Relaxed structures: Sc3BC3

The outermost plane of Sc on both faces of a (110) film of Sc3BC3 was replaced by Mg, Zr or Hf. The film has 35 atoms in its cell. They relaxed, at the in-plane lattice that an earlier step gave it.

A (110) film of Sc3BC3, about 12 Å thick (on the ordered crystal's own axes), relaxed in PBEsol:
35
Lattice="7.6879 0 0 0 4.6671 0 0 0 22.3338" pbc="T T F"
B 3.844 2.334 6.421
Sc 2.123 0 6.535
Sc 5.565 0 6.535
C 2.375 2.334 6.475
C 5.313 2.334 6.475
C 0 0 6.571
Sc 0 2.334 6.572
C 2.384 0 8.812
B 3.844 0 8.82
C 5.304 0 8.812
C 0 2.334 8.833
Sc 2.181 2.334 8.826
Sc 5.507 2.334 8.826
Sc 0 0 8.862
C 0 0 11.167
Sc 2.175 0 11.167
Sc 5.513 0 11.167
Sc 0 2.334 11.167
C 2.379 2.334 11.167
B 3.844 2.334 11.167
C 5.308 2.334 11.167
Sc 0 0 13.471
C 2.384 0 13.522
B 3.844 0 13.514
C 5.304 0 13.522
C 0 2.334 13.501
Sc 2.181 2.334 13.508
Sc 5.507 2.334 13.508
C 0 0 15.763
Sc 2.123 0 15.799
Sc 5.565 0 15.799
Sc 0 2.334 15.762
C 2.375 2.334 15.858
B 3.844 2.334 15.913
C 5.313 2.334 15.858

A (110) film of Sc3BC3, about 12 Å thick (on the ordered crystal's own axes), relaxed in r2SCAN:
35
Lattice="7.6879 0 0 0 4.6671 0 0 0 22.3338" pbc="T T F"
B 3.844 2.334 6.338
C 2.385 2.334 6.402
C 5.303 2.334 6.402
C 0 0 6.501
Sc 2.111 0 6.46
Sc 5.577 0 6.46
Sc 0 2.334 6.502
Sc 0 0 8.824
C 2.397 0 8.779
B 3.844 0 8.782
C 5.291 0 8.779
C 0 2.334 8.794
Sc 2.169 2.334 8.783
Sc 5.519 2.334 8.783
C 0 0 11.167
Sc 2.16 0 11.167
Sc 5.528 0 11.167
Sc 0 2.334 11.167
C 2.395 2.334 11.167
B 3.844 2.334 11.167
C 5.293 2.334 11.167
Sc 0 0 13.51
C 0 2.334 13.54
C 2.397 0 13.555
B 3.844 0 13.552
C 5.291 0 13.555
Sc 2.169 2.334 13.551
Sc 5.519 2.334 13.551
C 0 0 15.833
Sc 0 2.334 15.832
Sc 2.111 0 15.874
Sc 5.577 0 15.874
C 2.385 2.334 15.932
C 5.303 2.334 15.932
B 3.844 2.334 15.996

A (110) film of Sc3BC3, about 12 Å thick (on the ordered crystal's own axes), with Mg for the outermost Sc, relaxed in PBEsol:
35
Lattice="7.6879 0 0 0 4.6671 0 0 0 22.4919" pbc="T T F"
B 3.844 2.334 6.43
Mg 0 2.334 6.636
C 2.4 2.334 6.591
C 5.288 2.334 6.591
C 0 0 6.726
Mg 2.109 0 6.661
Mg 5.579 0 6.661
Sc 0 0 8.91
Sc 2.17 2.334 8.851
Sc 5.518 2.334 8.851
C 2.393 0 8.962
B 3.844 0 8.952
C 5.294 0 8.962
C 0 2.334 8.987
C 0 0 11.246
Sc 2.185 0 11.246
Sc 5.502 0 11.246
Sc 0 2.334 11.246
C 2.389 2.334 11.246
B 3.844 2.334 11.246
C 5.299 2.334 11.246
C 2.393 0 13.53
B 3.844 0 13.539
C 5.294 0 13.53
C 0 2.334 13.505
Sc 0 0 13.582
Sc 2.17 2.334 13.641
Sc 5.518 2.334 13.641
C 0 0 15.766
Mg 2.109 0 15.83
Mg 5.579 0 15.83
Mg 0 2.334 15.856
C 2.4 2.334 15.901
C 5.288 2.334 15.901
B 3.844 2.334 16.062

A (110) film of Sc3BC3, about 12 Å thick (on the ordered crystal's own axes), with Mg for the outermost Sc, relaxed in r2SCAN:
35
Lattice="7.6879 0 0 0 4.6671 0 0 0 22.4919" pbc="T T F"
B 3.844 2.334 6.36
C 2.408 2.334 6.535
C 5.28 2.334 6.535
Mg 2.101 0 6.603
Mg 5.586 0 6.603
Mg 0 2.334 6.57
C 0 0 6.665
Sc 2.162 2.334 8.807
Sc 5.526 2.334 8.807
Sc 0 0 8.864
C 2.404 0 8.929
B 3.844 0 8.915
C 5.283 0 8.929
C 0 2.334 8.95
C 0 0 11.246
Sc 2.174 0 11.246
Sc 5.513 0 11.246
Sc 0 2.334 11.246
C 2.402 2.334 11.246
B 3.844 2.334 11.246
C 5.286 2.334 11.246
C 0 2.334 13.542
Sc 0 0 13.628
C 2.404 0 13.563
B 3.844 0 13.577
C 5.283 0 13.563
Sc 2.162 2.334 13.685
Sc 5.526 2.334 13.685
C 0 0 15.827
Mg 2.101 0 15.889
Mg 5.586 0 15.889
Mg 0 2.334 15.922
C 2.408 2.334 15.956
C 5.28 2.334 15.956
B 3.844 2.334 16.132

A (110) film of Sc3BC3, about 12 Å thick (on the ordered crystal's own axes), with Zr for the outermost Sc, relaxed in PBEsol:
35
Lattice="7.6879 0 0 0 4.6671 0 0 0 22.4919" pbc="T T F"
B 3.844 2.334 6.489
C 0 0 6.595
C 2.332 2.334 6.55
C 5.356 2.334 6.55
Zr 2.191 0 6.653
Zr 5.496 0 6.653
Zr 0 2.334 6.712
B 3.844 0 8.839
C 2.362 0 8.878
C 5.326 0 8.878
C 0 2.334 8.882
Sc 2.186 2.334 8.944
Sc 5.502 2.334 8.944
Sc 0 0 8.974
C 0 0 11.246
Sc 2.185 0 11.246
Sc 5.503 0 11.246
Sc 0 2.334 11.246
C 2.372 2.334 11.246
B 3.844 2.334 11.246
C 5.316 2.334 11.246
Sc 0 0 13.518
Sc 2.186 2.334 13.548
Sc 5.502 2.334 13.548
C 2.362 0 13.614
C 5.326 0 13.614
C 0 2.334 13.609
B 3.844 0 13.653
Zr 2.191 0 15.839
Zr 5.496 0 15.839
Zr 0 2.334 15.78
C 0 0 15.897
C 2.332 2.334 15.942
C 5.356 2.334 15.942
B 3.844 2.334 16.003

A (110) film of Sc3BC3, about 12 Å thick (on the ordered crystal's own axes), with Zr for the outermost Sc, relaxed in r2SCAN:
35
Lattice="7.6879 0 0 0 4.6671 0 0 0 22.4919" pbc="T T F"
B 3.844 2.334 6.405
C 0 0 6.53
C 2.34 2.334 6.487
C 5.348 2.334 6.487
Zr 2.192 0 6.587
Zr 5.496 0 6.587
Zr 0 2.334 6.653
C 2.374 0 8.843
B 3.844 0 8.814
C 5.314 0 8.843
C 0 2.334 8.845
Sc 0 0 8.945
Sc 2.182 2.334 8.914
Sc 5.506 2.334 8.914
C 0 0 11.246
Sc 2.178 0 11.246
Sc 5.51 0 11.246
Sc 0 2.334 11.246
C 2.383 2.334 11.246
B 3.844 2.334 11.246
C 5.305 2.334 11.246
Sc 0 0 13.546
C 2.374 0 13.649
C 5.314 0 13.649
C 0 2.334 13.647
Sc 2.182 2.334 13.578
Sc 5.506 2.334 13.578
B 3.844 0 13.678
Zr 0 2.334 15.839
Zr 2.192 0 15.905
Zr 5.496 0 15.905
C 0 0 15.962
C 2.34 2.334 16.005
C 5.348 2.334 16.005
B 3.844 2.334 16.087

A (110) film of Sc3BC3, about 12 Å thick (on the ordered crystal's own axes), with Hf for the outermost Sc, relaxed in PBEsol:
35
Lattice="7.6879 0 0 0 4.6671 0 0 0 22.4919" pbc="T T F"
B 3.844 2.334 6.489
C 0 0 6.598
C 2.324 2.334 6.553
C 5.364 2.334 6.553
Hf 2.168 0 6.679
Hf 5.52 0 6.679
Hf 0 2.334 6.733
B 3.844 0 8.827
C 2.361 0 8.867
C 5.327 0 8.867
C 0 2.334 8.878
Sc 2.187 2.334 8.949
Sc 5.501 2.334 8.949
Sc 0 0 8.983
C 0 0 11.246
Sc 2.185 0 11.246
Sc 5.503 0 11.246
Sc 0 2.334 11.246
C 2.37 2.334 11.246
B 3.844 2.334 11.246
C 5.318 2.334 11.246
Sc 0 0 13.509
Sc 2.187 2.334 13.543
Sc 5.501 2.334 13.543
C 2.361 0 13.624
C 5.327 0 13.624
C 0 2.334 13.614
B 3.844 0 13.665
Hf 2.168 0 15.813
Hf 5.52 0 15.813
Hf 0 2.334 15.759
C 0 0 15.894
C 2.324 2.334 15.939
C 5.364 2.334 15.939
B 3.844 2.334 16.003

A (110) film of Sc3BC3, about 12 Å thick (on the ordered crystal's own axes), with Hf for the outermost Sc, relaxed in r2SCAN:
35
Lattice="7.6879 0 0 0 4.6671 0 0 0 22.4919" pbc="T T F"
B 3.844 2.334 6.412
C 0 0 6.539
C 2.33 2.334 6.497
C 5.358 2.334 6.497
Hf 2.171 0 6.619
Hf 5.517 0 6.619
Hf 0 2.334 6.68
C 2.373 0 8.83
B 3.844 0 8.8
C 5.315 0 8.83
C 0 2.334 8.839
Sc 2.183 2.334 8.92
Sc 5.505 2.334 8.92
Sc 0 0 8.956
C 0 0 11.246
Sc 2.179 0 11.246
Sc 5.509 0 11.246
Sc 0 2.334 11.246
C 2.381 2.334 11.246
B 3.844 2.334 11.246
C 5.307 2.334 11.246
Sc 0 0 13.536
Sc 2.183 2.334 13.572
Sc 5.505 2.334 13.572
C 2.373 0 13.662
B 3.844 0 13.692
C 5.315 0 13.662
C 0 2.334 13.653
Hf 0 2.334 15.812
Hf 2.171 0 15.873
Hf 5.517 0 15.873
C 0 0 15.953
C 2.33 2.334 15.994
C 5.358 2.334 15.994
B 3.844 2.334 16.08
